Relaxed structures from a DFT study of a vacancy of Ge in GeO2 (P42/mnm)

They can include metastable forms, forms that only their symmetry keeps from distorting, and reference structures, such as a clean host or a free molecule. Many lattices were held, and may come from another functional. Learned potentials proposed many of the starting structures, and made any amorphous part.

A supercell with the defect (47 Ge and 96 O atoms, charge -1, net moment 1 μB), relaxed in HSE06:
143
Lattice="0 8.8233 8.6103 8.8233 0 -8.6103 0 8.8233 -8.6103" pbc="T T T"
O 7.52 7.475 -14.372
Ge 8.642 9.005 -14.27
O 7.988 5.283 -12.942
Ge 6.634 6.621 -12.935
O 5.282 7.97 -12.913
O 7.917 9.729 -12.809
Ge 8.814 4.418 -11.495
O 7.479 7.47 -11.482
Ge 4.423 8.818 -11.472
O 5.749 10.185 -11.465
O 7.461 11.898 -11.465
O 7.969 5.276 -10.051
O 5.259 12.387 -10.065
Ge 6.627 6.604 -10.049
O 5.281 7.952 -10.041
O 3.574 9.653 -10.043
O 7.967 9.68 -10.029
Ge 6.601 11.045 -10.042
O 7.994 14.073 -10.043
O 7.474 3.064 -8.611
Ge 8.817 4.39 -8.614
O 5.778 5.737 -8.611
O 3.115 7.406 -8.593
O 7.472 7.469 -8.606
Ge 4.426 8.829 -8.611
Ge 8.816 8.831 -8.591
O 5.77 10.176 -8.608
O 7.471 11.877 -8.609
Ge 8.817 13.221 -8.611
Ge 6.704 2.119 -7.176
O 5.316 3.507 -7.159
O 3.647 5.176 -7.181
O 7.969 5.271 -7.173
Ge 2.394 6.43 -7.209
Ge 6.633 6.603 -7.17
O 5.276 7.95 -7.176
O 3.585 9.674 -7.184
O 7.969 9.678 -7.164
Ge 2.194 11.041 -7.216
Ge 6.611 11.036 -7.173
O 5.268 12.378 -7.156
O 7.973 14.062 -7.184
Ge 6.606 15.453 -7.216
O 7.97 0.853 -7.096
O 1.328 5.826 -5.819
O 2.997 7.495 -5.819
Ge 4.426 8.837 -5.76
O 1.348 10.127 -5.762
O 3.044 11.867 -5.755
Ge 4.402 13.244 -5.751
Ge 8.81 13.221 -5.76
O 5.78 14.603 -5.755
O 5.744 1.363 -5.704
O 3.077 3.047 -5.731
O 7.46 3.08 -5.704
Ge 4.462 4.362 -5.726
Ge 8.816 4.414 -5.733
O 5.777 5.747 -5.731
O 7.474 7.465 -5.73
O 5.766 10.173 -5.747
O 7.474 11.881 -5.747
O 3.556 0.841 -4.29
Ge 2.206 2.198 -4.288
Ge 6.579 2.244 -4.285
O 0.872 3.583 -4.327
O 5.255 3.568 -4.275
O 3.543 5.28 -4.341
O 7.982 5.268 -4.29
Ge 6.625 6.618 -4.288
Ge 2.168 6.655 -4.337
O 0.806 8.017 -4.348
O 5.24 7.952 -4.327
O 3.54 9.659 -4.332
O 7.956 9.691 -4.334
Ge 2.202 11.013 -4.324
Ge 6.615 11.032 -4.31
O 0.853 12.365 -4.303
O 5.264 12.382 -4.336
O 3.562 14.085 -4.308
O 3.058 3.064 -2.865
Ge 4.381 4.442 -2.863
O 1.327 5.799 -2.904
O 5.759 5.766 -2.865
O 3.024 7.496 -2.904
O 7.472 7.459 -2.861
Ge 4.406 8.833 -2.885
O 1.353 10.167 -2.872
O 5.719 10.192 -2.913
O 3.068 11.869 -2.886
O 7.454 11.927 -2.913
Ge 0.005 13.224 -2.862
Ge 4.441 13.206 -2.893
O 1.381 14.558 -2.863
O 5.778 14.579 -2.886
O 3.088 16.265 -2.864
Ge 0.004 8.82 -2.835
Ge 8.741 8.905 -2.824
O 0.859 3.602 -1.46
O 3.532 5.291 -1.46
O 5.221 7.964 -1.46
O 7.93 9.717 -1.531
O 5.308 12.339 -1.468
Ge 2.197 2.218 -1.405
Ge 2.202 6.621 -1.444
Ge 6.605 6.627 -1.405
O 0.852 7.972 -1.422
O 3.548 9.678 -1.441
Ge 2.22 11.02 -1.438
Ge 6.693 10.954 -1.449
O 0.871 12.366 -1.43
O 3.614 14.033 -1.429
Ge 2.306 15.34 -1.441
O 0.945 16.703 -1.406
O 0.63 17.017 -0.15
O 1.428 1.462 -0.002
O 3.117 3.132 -0.005
Ge 4.408 4.415 -0.001
O 5.692 5.707 -0.005
O 1.344 5.772 -0.002
O 7.361 7.396 -0.001
O 3.051 7.48 -0.002
Ge 4.433 8.829 -0.004
O 1.355 10.175 0.004
O 5.76 10.173 -0.001
O 3.086 11.868 0
Ge 4.519 13.127 -0.015
O 1.417 14.532 0.018
Ge 2.205 6.618 1.435
O 0.851 7.972 1.447
O 3.552 9.677 1.437
Ge 2.22 11.014 1.44
O 0.874 12.37 1.434
O 0.853 3.59 1.453
O 3.544 5.279 1.456
O 5.234 7.97 1.453
O 1.339 5.78 2.884
O 3.043 7.485 2.884
Ge 0.005 8.818 2.892
Ge 4.409 8.83 2.877
O 1.358 10.173 2.88
Ge 2.191 6.632 4.31
O 0.839 7.985 4.358
O 1.364 10.174 5.749
